Relaxed structures from a DFT study of these cases:
- tricarbonyl(trimethylenemethane)ruthenium adsorbed on a full inhibitor layer of trimethoxy(phenyl)silane (bound by SiPh(OMe)3 + H* → SiC8H11O2* + CH4O; 2.1 per nm²) on amorphous SiO2 with 4.1 OH per nm²
- the reaction O-H* + Ru(tmm)(CO)3 → O-Ru(CO)3(tmm·H)* (Ru(tmm)(CO)3 = tricarbonyl(trimethylenemethane)ruthenium) at a full inhibitor layer of trimethoxy(phenyl)silane (bound by SiPh(OMe)3 + H* → SiC8H11O2* + CH4O; 2.1 per nm²) on amorphous SiO2 with 4.1 OH per nm²
- the reaction [C8H11O2Si]* + Ru(tmm)(CO)3 → [C8H11O2Si]Ru(tmm)(CO)2* + CO (Ru(tmm)(CO)3 = tricarbonyl(trimethylenemethane)ruthenium) at a full inhibitor layer of trimethoxy(phenyl)silane (bound by SiPh(OMe)3 + H* → SiC8H11O2* + CH4O; 2.1 per nm²) on amorphous SiO2 with 4.1 OH per nm²
- the reaction Ru(tmm)(CO)3 → Ru(tmm)(CO)2* + CO (Ru(tmm)(CO)3 = tricarbonyl(trimethylenemethane)ruthenium) at a full inhibitor layer of trimethoxy(phenyl)silane (bound by SiPh(OMe)3 + H* → SiC8H11O2* + CH4O; 2.1 per nm²) on amorphous SiO2 with 4.1 OH per nm²
- tricarbonyl(trimethylenemethane)ruthenium adsorbed on a full inhibitor layer of trimethoxy(phenyl)silane (bound by SiPh(OMe)3 + H* → SiC8H11O2* + CH4O; 2.1 per nm²), less one molecule per cell, on amorphous SiO2 with 4.1 OH per nm²
- the reaction O-H* + Ru(tmm)(CO)3 → O-Ru(CO)3(tmm·H)* (Ru(tmm)(CO)3 = tricarbonyl(trimethylenemethane)ruthenium) at a full inhibitor layer of trimethoxy(phenyl)silane (bound by SiPh(OMe)3 + H* → SiC8H11O2* + CH4O; 2.1 per nm²), less one molecule per cell, on amorphous SiO2 with 4.1 OH per nm²
- the reaction Ru(tmm)(CO)3 → Ru(tmm)(CO)2* + CO (Ru(tmm)(CO)3 = tricarbonyl(trimethylenemethane)ruthenium) at a full inhibitor layer of trimethoxy(phenyl)silane (bound by SiPh(OMe)3 + H* → SiC8H11O2* + CH4O; 2.1 per nm²), less one molecule per cell, on amorphous SiO2 with 4.1 OH per nm²
- the reaction [C8H11O2Si]* + Ru(tmm)(CO)3 → [C8H11O2Si]Ru(tmm)(CO)2* + CO (Ru(tmm)(CO)3 = tricarbonyl(trimethylenemethane)ruthenium) at a full inhibitor layer of trimethoxy(phenyl)silane (bound by SiPh(OMe)3 + H* → SiC8H11O2* + CH4O; 2.1 per nm²), less one molecule per cell, on amorphous SiO2 with 4.1 OH per nm²

They can include metastable forms and reference structures, such as a clean host or a free molecule. Learned potentials proposed many of the starting structures, and made any amorphous part.

A slab (C31H48O69RuSi32), relaxed in r2SCAN+rVV10 with the first 34 atoms held:
181
Lattice="12.0481 0 0 -0.1842 12.0409 0 0 0 32.5" pbc="T T F"
H 6.495 8.504 6
H 1.397 2.37 6.221
H 5.891 4.253 6.189
H 11.44 11.547 6.236
O 0.269 11.591 6.618
O 0.771 2.226 6.933
O 8.161 3.645 7.092
H 10.633 4.226 7.212
Si 6.606 3.958 7.436
Si 6.571 8.685 7.449
Si 0.771 0.764 7.654
O 7.192 10.182 7.744
H 2.94 4.14 7.884
Si 9.444 3.98 8.027
O 5.941 2.668 8.148
O 7.549 7.546 8.092
O 5.076 8.57 8.086
O 2.237 0.405 8.21
O 6.488 5.182 8.481
O 9.145 0.083 8.704
O 11.695 0.874 8.784
O 9.067 5.368 8.81
O 3.884 10.753 8.875
O 9.703 2.679 8.951
Si 7.654 6.183 8.968
Si 7.948 10.878 9.001
Si 3.326 0.06 9.347
Si 10.2 1.178 9.301
Si 4.285 9.267 9.312
O 8.806 9.659 9.647
O 2.968 8.441 9.835
O 6.863 11.426 10.101
O 5.329 9.28 10.562
O 2.308 11.819 10.685
Si 3.006 4.282 9.33
O 2.972 5.878 9.477
O 4.472 1.166 9.662
Si 5.37 2.517 9.674
O 4.383 3.749 9.99
O 1.8 3.541 10.127
O 7.304 6.46 10.516
Si 2.825 7.022 10.576
O 6.537 2.627 10.814
O 10.364 1.12 10.907
Si 9.188 9.472 11.215
O 1.388 6.776 11.305
O 10.672 10.007 11.473
O 11.755 3.281 11.61
O 4.126 7.034 11.564
Si 1.329 3.294 11.661
O 9 7.965 11.739
Si 7.097 11.503 11.701
O 9.048 3.17 11.836
Si 4.966 8.397 11.914
O 7.975 0.861 12.032
Si 7.604 2.433 12.033
Si 10.468 2.362 11.958
Si 7.656 7.075 11.958
Si 2.017 0.279 12.141
O 8.15 10.347 12.105
O 1.98 1.909 12.229
O 0.333 11.799 12.351
O 6.403 7.966 12.512
O 1.822 4.557 12.588
O 5.836 11.358 12.702
Si 1.233 6.072 12.774
O 3.975 9.265 12.84
Si 11.427 10.587 12.777
O 7.959 5.936 13.04
O 0.239 9.327 13.313
O 2.76 11.617 13.269
O 10.76 1.806 13.444
H 4.194 5.777 13.419
O 7.054 2.729 13.529
O 11.836 5.901 13.501
O 1.971 7.194 13.7
O 10.352 11.226 13.824
Si 3.368 10.271 13.951
H 7.801 10.104 14.081
Si 1.161 8.47 14.336
Si 5.945 11.281 14.352
Si 10.268 0.668 14.476
H 5.25 4.871 14.511
C 4.417 5.582 14.462
Si 8.476 5.88 14.578
O 9.772 6.855 14.74
O 8.72 0.953 14.781
O 7.157 10.302 14.773
Si 7.363 1.86 14.901
O 8.942 4.395 14.947
O 2.277 9.498 14.877
O 4.561 10.695 14.938
O 6.2 0.723 14.975
H 2.415 3.158 14.974
H 0.657 3.427 14.997
H 3.55 5.142 14.958
Si 11.311 6.455 14.957
O 4.743 6.836 15.099
O 0.135 7.772 15.37
H 9.983 9.121 15.422
C 1.54 3.241 15.617
H 8.384 3.891 15.594
O 7.365 6.486 15.568
O 11.087 0.749 15.872
H 1.409 2.307 16.161
O 7.372 2.763 16.218
O 11.466 5.438 16.199
Si 5.91 6.72 16.222
C 10.05 9.67 16.356
H 9.272 10.435 16.358
O 1.765 4.328 16.533
O 11.359 10.223 16.482
O 1.207 12.037 16.693
H 3.153 11.44 16.892
Si 11.665 11.768 16.886
O 3.944 2.084 16.986
O 5.641 5.37 17.127
H 3.948 8.86 17.11
H 9.86 8.976 17.18
H 9.532 4.162 17.335
Si 0.514 4.994 17.327
C 4.992 2.074 17.427
H 3.607 5.763 17.368
C 5.934 8.103 17.445
O 7.301 11.166 17.441
C 2.204 11.321 17.414
H 8.031 5.124 17.472
H 1.968 10.256 17.47
C 7.213 0.22 17.592
H 11.803 7.921 17.659
C 4.811 8.87 17.767
C 4.473 5.412 17.934
C 8.809 4.596 18.016
Ru 6.786 1.991 18.142
H 7.907 7.53 18.098
O 11.873 3.866 18.296
H 4.255 4.404 18.286
C 7.026 8.124 18.324
C 1.046 6.383 18.443
C 0.452 7.65 18.44
H 2.297 11.72 18.429
H 9.668 2.094 18.458
H 9.339 5.33 18.634
H 9.532 10.647 18.691
C 11.209 12.014 18.676
H 4.616 6.071 18.797
C 8.217 3.593 18.944
C 4.779 9.625 18.937
H 0.94 1.366 19.051
C 8.797 2.304 19.067
H 3.893 10.198 19.186
H 6.499 4.81 19.256
C 10.171 11.291 19.284
C 0.757 8.591 19.419
H 0.278 9.563 19.396
C 0.142 0.78 19.496
C 6.973 3.877 19.524
H 2.411 5.114 19.528
C 1.95 6.095 19.477
C 6.994 8.868 19.496
C 6.177 1.294 19.744
C 11.63 4.024 19.686
C 5.862 9.614 19.809
H 11.312 5.04 19.934
H 8.751 1.76 20.003
H 10.852 3.323 19.979
H 7.845 8.855 20.168
H 0.483 3.802 20.264
C 2.274 7.035 20.445
C 1.672 8.289 20.418
H 6.702 3.466 20.489
O 5.783 0.858 20.73
H 5.822 10.184 20.73
C 9.939 11.374 20.651
C 11.974 0.851 20.868
H 9.126 10.811 21.096
H 2.992 6.791 21.219
H 1.915 9.026 21.176
C 10.939 0.128 21.449
H 0.562 1.475 21.485
H 10.77 0.183 22.518

A slab (C24H42O66Si32), relaxed in r2SCAN+rVV10 with the first 34 atoms held:
164
Lattice="12.0481 0 0 -0.1842 12.0409 0 0 0 30" pbc="T T F"
H 6.495 8.504 6
H 1.397 2.37 6.221
H 5.891 4.253 6.189
H 11.44 11.547 6.236
O 0.269 11.591 6.618
O 0.771 2.226 6.933
O 8.161 3.645 7.092
H 10.633 4.226 7.212
Si 6.606 3.958 7.436
Si 6.571 8.685 7.449
Si 0.771 0.764 7.654
O 7.192 10.182 7.744
H 2.94 4.14 7.884
Si 9.444 3.98 8.027
O 5.941 2.668 8.148
O 7.549 7.546 8.092
O 5.076 8.57 8.086
O 2.237 0.405 8.21
O 6.488 5.182 8.481
O 9.145 0.083 8.704
O 11.695 0.874 8.784
O 9.067 5.368 8.81
O 3.884 10.753 8.875
O 9.703 2.679 8.951
Si 7.654 6.183 8.968
Si 7.948 10.878 9.001
Si 3.326 0.06 9.346
Si 10.2 1.178 9.301
Si 4.285 9.267 9.312
O 8.806 9.659 9.647
O 2.968 8.441 9.835
O 6.863 11.426 10.101
O 5.329 9.28 10.562
O 2.308 11.819 10.685
Si 3.027 4.299 9.331
O 3.025 5.893 9.474
O 4.473 1.164 9.661
Si 5.369 2.511 9.665
O 4.396 3.748 9.994
O 1.819 3.586 10.144
O 7.323 6.45 10.527
Si 2.844 7.025 10.583
O 6.56 2.619 10.78
O 10.346 1.088 10.901
Si 9.196 9.479 11.217
O 1.393 6.774 11.275
O 11.748 3.271 11.534
O 10.673 10.022 11.493
O 4.123 7.046 11.594
Si 1.32 3.311 11.662
O 9.015 7.967 11.736
Si 7.095 11.491 11.707
O 9.065 3.167 11.844
Si 10.493 2.338 11.918
Si 4.964 8.412 11.928
O 7.979 0.855 12.04
Si 7.604 2.418 12.003
Si 7.664 7.096 11.965
Si 2.007 0.282 12.14
O 8.15 10.342 12.103
O 1.97 1.92 12.216
O 0.317 11.821 12.358
O 6.41 7.98 12.509
O 1.728 4.573 12.631
O 5.85 11.359 12.722
Si 1.171 6.114 12.751
Si 11.409 10.614 12.809
O 3.997 9.282 12.868
O 7.955 5.985 13.085
O 2.751 11.615 13.255
O 10.776 1.832 13.409
O 11.727 6.041 13.393
O 0.223 9.364 13.356
O 7.062 2.783 13.482
H 5.438 5.404 13.463
H 9.306 3.884 13.618
O 1.926 7.201 13.702
O 10.308 11.272 13.825
H 3.749 5.413 13.993
Si 3.367 10.291 13.975
H 7.873 10.199 14.209
C 4.78 5.37 14.332
Si 1.138 8.492 14.375
Si 5.955 11.325 14.382
Si 10.285 0.726 14.483
O 9.272 4.241 14.516
Si 8.587 5.709 14.55
O 8.759 1.103 14.829
O 6.22 0.786 14.946
Si 7.355 1.93 14.873
H 4.945 4.425 14.859
Si 11.319 6.447 14.941
O 9.736 6.8 14.917
O 2.307 9.471 14.887
O 7.18 10.386 14.851
O 4.556 10.76 14.941
H 1.897 1.981 15.118
O 5.019 6.499 15.18
O 0.113 7.767 15.394
H 2.076 4.297 15.455
O 7.491 5.717 15.725
O 11.185 0.834 15.809
H 3.399 1.289 15.772
H 10.105 9.319 15.771
C 2.332 1.425 15.955
O 11.659 5.268 15.973
O 1.734 0.134 16.055
O 7.167 2.821 16.186
H 7.344 3.768 16.192
H 2.728 5.734 16.272
O 11.793 10.384 16.293
C 2.496 4.67 16.394
Si 6.125 6.366 16.368
H 3.427 4.143 16.599
C 10.524 9.824 16.641
Si 0.044 11.952 16.619
H 4.364 8.69 16.738
H 2.186 2.003 16.872
H 9.829 2.949 16.939
H 9.81 10.588 16.965
C 6.361 8.001 17.17
C 5.299 8.908 17.244
H 10.658 9.1 17.445
O 1.611 4.443 17.479
Si 0.088 5.01 17.527
O 5.735 5.221 17.461
H 9.3 4.527 17.559
H 1.837 7.408 17.745
C 9.848 3.61 17.806
H 8.407 7.641 17.771
C 7.563 8.323 17.816
C 5.433 10.108 17.932
H 4.608 10.811 17.952
O 11.188 3.883 18.195
H 9.961 0.556 18.343
H 4.007 6.011 18.344
C 0.057 0.332 18.407
C 0.987 7.563 18.403
C -0.003 6.578 18.512
C 7.695 9.518 18.513
H 9.344 3.122 18.641
C 4.91 5.451 18.599
C 6.631 10.412 18.566
H 2.166 0.207 18.83
C 10.845 0.556 18.974
H 4.611 4.482 18.998
H 1.677 9.503 19.008
H 8.631 9.753 19.007
C 0.904 8.751 19.116
H 6.738 11.35 19.101
C 1.177 0.372 19.247
H 5.461 6.004 19.363
C 10.97 6.823 19.375
H 10.201 6.067 19.502
C 11.868 8.982 19.957
C 10.88 8.013 20.09
C 10.705 0.799 20.334
H 11.797 9.917 20.503
C 1.042 0.626 20.606
H 9.721 0.973 20.756
H 10.039 8.182 20.754
H 1.92 0.661 21.241
C 11.829 0.836 21.152
H 11.723 1.036 22.212

A slab (C31H48O69RuSi32), relaxed in r2SCAN+rVV10 with the first 34 atoms held:
181
Lattice="12.0481 0 0 -0.1842 12.0409 0 0 0 32.5" pbc="T T F"
H 6.495 8.504 6
H 1.397 2.37 6.221
H 5.891 4.253 6.189
H 11.44 11.547 6.236
O 0.269 11.591 6.618
O 0.771 2.226 6.933
O 8.161 3.645 7.092
H 10.633 4.226 7.212
Si 6.606 3.958 7.436
Si 6.571 8.685 7.449
Si 0.771 0.764 7.654
O 7.192 10.182 7.744
H 2.94 4.14 7.884
Si 9.444 3.98 8.027
O 5.941 2.668 8.148
O 7.549 7.546 8.092
O 5.076 8.57 8.086
O 2.237 0.405 8.21
O 6.488 5.182 8.481
O 9.145 0.083 8.704
O 11.695 0.874 8.784
O 9.067 5.368 8.81
O 3.884 10.753 8.875
O 9.703 2.679 8.951
Si 7.654 6.183 8.968
Si 7.948 10.878 9.001
Si 3.326 0.06 9.347
Si 10.2 1.178 9.301
Si 4.285 9.267 9.312
O 8.806 9.659 9.647
O 2.968 8.441 9.835
O 6.863 11.426 10.101
O 5.329 9.28 10.562
O 2.308 11.819 10.685
Si 3.021 4.298 9.332
O 3.018 5.892 9.466
O 4.475 1.163 9.662
Si 5.366 2.513 9.662
O 4.391 3.746 9.995
O 1.813 3.591 10.153
O 7.341 6.447 10.531
Si 2.847 7.024 10.577
O 6.568 2.626 10.763
O 10.329 1.07 10.904
Si 9.205 9.489 11.217
O 1.397 6.778 11.272
O 10.672 10.06 11.493
O 11.759 3.225 11.561
O 4.137 7.037 11.573
Si 1.33 3.303 11.675
O 9.034 7.975 11.739
Si 7.085 11.477 11.706
O 9.075 3.145 11.85
Si 10.496 2.302 11.941
Si 4.974 8.404 11.924
Si 7.6 2.425 11.993
Si 7.686 7.096 11.967
Si 2.02 0.283 12.146
O 7.931 0.853 12.073
O 8.16 10.35 12.104
O 2.014 1.925 12.221
O 0.312 11.869 12.371
O 6.425 7.977 12.497
O 1.709 4.58 12.637
Si 1.147 6.122 12.743
O 5.835 11.287 12.702
Si 11.404 10.654 12.812
O 3.99 9.244 12.876
O 7.978 5.979 13.085
O 2.773 11.588 13.237
O 0.253 9.414 13.318
O 10.754 1.809 13.444
H 5.5 5.692 13.434
O 11.69 6.065 13.36
O 7.047 2.832 13.46
H 9.339 3.837 13.607
O 1.888 7.205 13.71
O 10.298 11.276 13.852
H 3.82 5.868 13.961
Si 3.371 10.265 13.978
C 4.838 5.707 14.297
H 7.929 10.252 14.286
Si 1.116 8.521 14.358
Si 5.946 11.293 14.359
Si 10.244 0.719 14.534
O 9.289 4.187 14.506
Si 8.591 5.648 14.548
O 6.17 0.789 14.83
O 8.715 1.147 14.85
Si 7.296 1.933 14.821
H 4.906 4.737 14.799
Si 11.311 6.473 14.918
O 2.3 9.466 14.894
O 7.183 10.404 14.876
O 4.569 10.71 14.949
H 1.403 2.132 15.042
O 9.715 6.743 14.961
H 3.06 1.485 15.089
H 2.191 4.373 15.201
O 5.19 6.788 15.176
O 0.035 7.838 15.34
C 2.11 1.528 15.624
O 7.475 5.582 15.711
O 1.63 0.197 15.783
O 11.09 0.8 15.895
O 11.778 5.332 15.94
O 6.975 2.846 16.127
H 7.171 3.799 16.131
C 2.641 4.595 16.173
H 2.947 5.646 16.19
H 3.54 3.991 16.295
Si 6.214 6.405 16.385
O 11.851 10.387 16.418
H 9.897 9.679 16.484
H 2.252 2.009 16.593
Si 0.065 11.978 16.614
H 10.496 3.048 16.773
H 4.479 0.663 16.871
C 10.785 9.734 17.119
O 1.749 4.285 17.231
H 2.218 7.459 17.177
Si 0.353 5.098 17.447
O 5.576 5.269 17.364
C 6.748 7.811 17.429
H 11.116 8.731 17.376
H 9.441 4.266 17.528
H 4.798 8.733 17.528
H 8.781 7.109 17.621
C 5.077 0.368 17.724
C 10.242 3.542 17.711
H 5.235 11.383 17.727
O 8.506 11.745 17.717
C 8.008 0.621 17.876
H 3.922 2.757 18.009
C 1.578 7.621 18.04
C 8.019 7.774 18.017
C 5.787 8.671 17.975
H 10.527 10.268 18.035
Ru 6.652 1.87 18.225
H 2.557 0.16 18.317
O 11.369 4.192 18.292
C 0.42 0.412 18.393
H 9.886 2.803 18.421
C 0.607 6.671 18.39
H 2.457 9.536 18.449
H 3.888 4.937 18.499
C 4.767 5.577 18.503
H 4.433 6.616 18.499
H 10.39 0.722 18.85
C 4.557 2.448 18.83
C 1.726 8.798 18.761
C 4.906 1.074 18.949
C 1.704 0.376 18.95
C 8.318 8.564 19.119
C 6.068 9.418 19.109
C 11.394 0.692 19.245
C 7.491 3.242 19.218
H 5.345 5.4 19.411
C 11.852 6.935 19.509
H 9.312 8.533 19.55
H 5.291 10.028 19.551
H 4.484 3.042 19.732
C 7.334 9.367 19.682
H 11.102 6.21 19.806
C 5.92 0.839 19.949
O 7.894 4.036 19.949
C 0.918 9.041 19.867
H 6.146 11.887 20.069
C -0.034 8.104 20.245
C 1.908 0.609 20.305
H 1.026 9.966 20.423
O 2.004 4.228 20.508
C 11.592 0.927 20.599
H 7.556 9.953 20.567
H 2.913 0.583 20.71
H 5.89 1.439 20.852
C 0.826 0.88 21.133
C 1.039 4.205 21.091
H 11.39 8.285 21.114
H 10.744 1.155 21.235
H 0.982 1.065 22.19

A slab (C30H48O68RuSi32), relaxed in r2SCAN+rVV10 with the first 34 atoms held:
179
Lattice="12.0481 0 0 -0.1842 12.0409 0 0 0 32.5" pbc="T T F"
H 6.495 8.504 6
H 1.397 2.37 6.221
H 5.891 4.253 6.189
H 11.44 11.547 6.236
O 0.269 11.591 6.618
O 0.771 2.226 6.933
O 8.161 3.645 7.092
H 10.633 4.226 7.212
Si 6.606 3.958 7.436
Si 6.571 8.685 7.449
Si 0.771 0.764 7.654
O 7.192 10.182 7.744
H 2.94 4.14 7.884
Si 9.444 3.98 8.027
O 5.941 2.668 8.148
O 7.549 7.546 8.092
O 5.076 8.57 8.086
O 2.237 0.405 8.21
O 6.488 5.182 8.481
O 9.145 0.083 8.704
O 11.695 0.874 8.784
O 9.067 5.368 8.81
O 3.884 10.753 8.875
O 9.703 2.679 8.951
Si 7.654 6.183 8.968
Si 7.948 10.878 9.001
Si 3.326 0.06 9.347
Si 10.2 1.178 9.301
Si 4.285 9.267 9.312
O 8.806 9.659 9.647
O 2.968 8.441 9.835
O 6.863 11.426 10.101
O 5.329 9.28 10.562
O 2.308 11.819 10.685
Si 3.02 4.298 9.332
O 3.019 5.892 9.465
O 4.475 1.163 9.661
Si 5.366 2.513 9.662
O 4.39 3.746 9.994
O 1.812 3.593 10.153
O 7.34 6.448 10.531
Si 2.847 7.024 10.577
O 6.567 2.626 10.764
O 10.328 1.07 10.904
Si 9.205 9.488 11.217
O 1.398 6.778 11.272
O 10.671 10.061 11.492
O 11.758 3.223 11.562
O 4.138 7.037 11.572
Si 1.329 3.304 11.675
O 9.033 7.974 11.739
Si 7.084 11.476 11.706
Si 10.495 2.301 11.942
O 9.073 3.144 11.85
Si 4.974 8.404 11.924
Si 7.599 2.424 11.994
Si 7.686 7.096 11.967
Si 2.02 0.284 12.146
O 7.93 0.852 12.073
O 8.158 10.347 12.104
O 2.015 1.925 12.22
O 0.311 11.872 12.368
O 6.425 7.978 12.498
O 1.708 4.58 12.638
Si 1.146 6.122 12.742
O 5.834 11.286 12.702
Si 11.404 10.657 12.81
O 3.989 9.243 12.875
O 7.977 5.979 13.085
O 2.772 11.587 13.236
O 0.257 9.417 13.312
O 10.752 1.808 13.444
H 5.494 5.691 13.444
O 11.688 6.067 13.356
O 7.045 2.829 13.463
H 9.335 3.835 13.599
O 1.886 7.205 13.711
O 10.299 11.276 13.851
H 3.814 5.888 13.97
Si 3.369 10.264 13.978
C 4.83 5.717 14.307
H 7.902 10.214 14.256
Si 1.114 8.523 14.355
Si 5.945 11.293 14.359
Si 10.242 0.717 14.534
O 9.29 4.184 14.499
Si 8.592 5.644 14.546
O 6.167 0.787 14.834
O 8.713 1.145 14.85
Si 7.294 1.93 14.824
H 4.888 4.748 14.813
Si 11.312 6.474 14.915
O 2.298 9.466 14.893
O 7.189 10.411 14.873
O 4.567 10.709 14.949
H 1.42 2.125 15.03
O 9.715 6.738 14.963
H 3.073 1.471 15.102
H 2.205 4.348 15.221
O 5.195 6.797 15.182
O 0.027 7.845 15.334
C 2.115 1.518 15.622
O 7.475 5.576 15.708
O 1.625 0.188 15.774
O 11.086 0.8 15.895
O 11.794 5.337 15.934
O 6.974 2.84 16.133
H 7.169 3.793 16.136
C 2.639 4.582 16.198
H 2.929 5.637 16.211
H 3.545 3.992 16.335
Si 6.221 6.404 16.387
O 11.847 10.388 16.427
H 9.883 9.709 16.51
H 2.244 1.997 16.594
Si 0.063 11.979 16.613
H 10.454 3.097 16.73
H 4.474 0.637 16.882
H 2.187 7.474 17.146
C 10.781 9.74 17.132
O 1.737 4.265 17.246
Si 0.347 5.093 17.449
O 5.575 5.265 17.36
C 6.76 7.801 17.439
H 11.1 8.728 17.368
H 9.419 4.335 17.483
H 8.794 7.097 17.62
H 4.812 8.724 17.553
C 5.077 0.35 17.734
C 10.2 3.589 17.669
H 5.242 11.367 17.742
O 8.51 11.744 17.743
C 8.007 0.618 17.894
H 3.908 2.731 18.015
C 1.566 7.626 18.023
C 8.034 7.759 18.022
C 5.802 8.658 17.994
H 10.546 10.263 18.061
Ru 6.644 1.862 18.235
H 2.546 0.103 18.346
O 11.333 4.202 18.272
C 0.419 0.438 18.383
H 9.813 2.852 18.364
H 4.283 6.585 18.36
C 0.614 6.664 18.393
H 2.435 9.549 18.416
C 4.749 5.605 18.477
H 3.957 4.867 18.564
C 1.718 8.803 18.743
H 10.398 0.844 18.795
C 4.549 2.431 18.835
C 1.694 0.376 18.959
C 4.902 1.058 18.958
C 8.337 8.542 19.129
C 6.089 9.398 19.132
C 11.394 0.794 19.207
C 7.473 3.243 19.224
H 5.352 5.611 19.388
C 11.882 6.918 19.53
H 9.333 8.507 19.556
H 5.313 10.007 19.58
H 4.475 3.023 19.738
C 7.356 9.343 19.699
H 11.145 6.185 19.841
C 0.93 9.038 19.865
C 5.916 0.828 19.959
O 7.871 4.043 19.952
H 6.147 11.879 20.08
C 1.889 0.66 20.304
C -0.004 8.089 20.262
H 1.038 9.964 20.417
C 11.583 1.081 20.552
H 7.582 9.924 20.587
H 2.887 0.612 20.725
H 5.883 1.429 20.861
C 0.809 1.012 21.104
H 11.435 8.265 21.142
H 10.737 1.366 21.166
H 0.96 1.239 22.153

A slab (C24H42O66Si32), relaxed in r2SCAN+rVV10 with the first 34 atoms held:
164
Lattice="12.0481 0 0 -0.1842 12.0409 0 0 0 30" pbc="T T F"
H 6.495 8.504 6
H 1.397 2.37 6.221
H 5.891 4.253 6.189
H 11.44 11.547 6.236
O 0.269 11.591 6.618
O 0.771 2.226 6.933
O 8.161 3.645 7.092
H 10.633 4.226 7.212
Si 6.606 3.958 7.436
Si 6.571 8.685 7.449
Si 0.771 0.764 7.654
O 7.192 10.182 7.744
H 2.94 4.14 7.884
Si 9.444 3.98 8.027
O 5.941 2.668 8.148
O 7.549 7.546 8.092
O 5.076 8.57 8.086
O 2.237 0.405 8.21
O 6.488 5.182 8.481
O 9.145 0.083 8.704
O 11.695 0.874 8.784
O 9.067 5.368 8.81
O 3.884 10.753 8.875
O 9.703 2.679 8.951
Si 7.654 6.183 8.968
Si 7.948 10.878 9.001
Si 3.326 0.06 9.346
Si 10.2 1.178 9.301
Si 4.285 9.267 9.312
O 8.806 9.659 9.647
O 2.968 8.441 9.835
O 6.863 11.426 10.101
O 5.329 9.28 10.562
O 2.308 11.819 10.685
Si 3.007 4.295 9.328
O 3.014 5.889 9.471
O 4.471 1.161 9.658
Si 5.361 2.513 9.665
O 4.369 3.737 9.996
O 1.779 3.6 10.13
O 7.336 6.445 10.53
Si 2.852 7.028 10.572
O 6.526 2.619 10.797
O 10.345 1.093 10.903
Si 9.194 9.481 11.213
O 1.394 6.825 11.256
O 10.67 10.051 11.447
Si 1.276 3.325 11.646
O 11.712 3.265 11.563
O 4.133 7.036 11.578
O 9.034 7.97 11.738
Si 7.093 11.486 11.708
O 9.03 3.162 11.78
Si 10.438 2.347 11.937
Si 4.988 8.389 11.925
O 7.964 0.851 12.036
Si 7.597 2.421 12.002
Si 7.705 7.066 11.971
Si 2.011 0.307 12.13
O 8.148 10.337 12.107
O 1.972 1.947 12.198
O 0.32 11.85 12.36
O 6.43 7.938 12.51
O 1.652 4.611 12.599
Si 1.135 6.161 12.714
O 5.851 11.338 12.732
Si 11.412 10.625 12.761
H 5.579 4.894 12.921
O 4.005 9.26 12.868
O 8.067 5.934 13.054
H 3.825 4.894 13.158
O 11.668 6.193 13.303
O 0.252 9.372 13.258
O 2.761 11.64 13.253
O 10.731 1.795 13.419
O 7.054 2.751 13.488
C 4.782 4.866 13.666
O 1.91 7.2 13.712
O 10.322 11.224 13.816
Si 3.376 10.294 13.945
H 4.863 3.93 14.227
Si 1.129 8.518 14.315
H 7.893 10.231 14.302
H 0.566 2.879 14.441
Si 5.939 11.318 14.39
Si 10.257 0.668 14.474
O 4.865 6.002 14.527
O 9.279 4.211 14.604
Si 8.587 5.671 14.566
O 8.716 1 14.8
H 2.282 3.166 14.821
O 6.174 0.784 14.948
Si 7.357 1.89 14.862
Si 11.328 6.529 14.88
O 2.254 9.538 14.853
O 7.15 10.378 14.897
O 4.545 10.731 14.949
O 9.737 6.752 15.007
H 1.543 1.579 15.136
C 1.37 2.657 15.141
O 0.057 7.891 15.359
H 9.603 3.887 15.466
O 7.366 5.873 15.595
O 11.125 0.764 15.825
O 11.922 5.348 15.789
Si 5.771 5.99 15.872
O 7.366 2.795 16.178
H 6.626 3.402 16.394
H 3.392 4.531 16.388
O 1.033 3.055 16.46
H 3.239 7.303 16.478
O 5.457 4.595 16.708
C 5.354 7.487 16.848
H 1.584 11.463 16.838
Si -0.004 4.2 16.933
O 10.874 10.499 16.901
C 4.013 7.863 16.995
O 10.535 3.576 17.119
H 8.033 11.749 17.087
C 4.131 4.299 17.161
Si 11.133 0.044 17.295
H 10.339 8.58 17.339
H 2.241 1.062 17.354
H 4.076 3.234 17.387
H 7.383 7.978 17.385
C 6.336 8.238 17.504
C 1.757 0.136 17.669
H 9.304 5.176 17.678
C 3.662 8.955 17.776
H 0.636 6.958 17.874
H 2.621 9.247 17.857
C 10.697 9.468 17.861
C 8.412 0.249 18.008
H 8.708 3.538 18.032
C 9.588 4.175 18.021
O 0.437 0.421 18.114
H 3.897 4.874 18.059
C 5.987 9.326 18.292
C 9.729 0.539 18.388
H 11.645 9.229 18.353
C 4.649 9.684 18.427
H 6.326 0.446 18.459
C 0.691 4.894 18.492
H 2.134 11.746 18.501
H 9.967 9.753 18.625
C 0.918 6.264 18.661
C 7.337 0.654 18.79
H 6.756 9.905 18.789
H 10.01 4.246 19.024
H 4.381 10.542 19.034
H 0.942 2.948 19.391
C 1.092 4.018 19.512
C 9.936 1.21 19.599
C 1.527 6.747 19.814
H 10.948 1.435 19.916
H 1.71 7.809 19.926
C 7.562 1.331 19.982
C 8.863 1.598 20.393
H 6.725 1.655 20.591
C 1.7 4.501 20.663
C 1.918 5.867 20.814
H 9.039 2.118 21.327
H 2.014 3.812 21.439
H 2.398 6.244 21.709
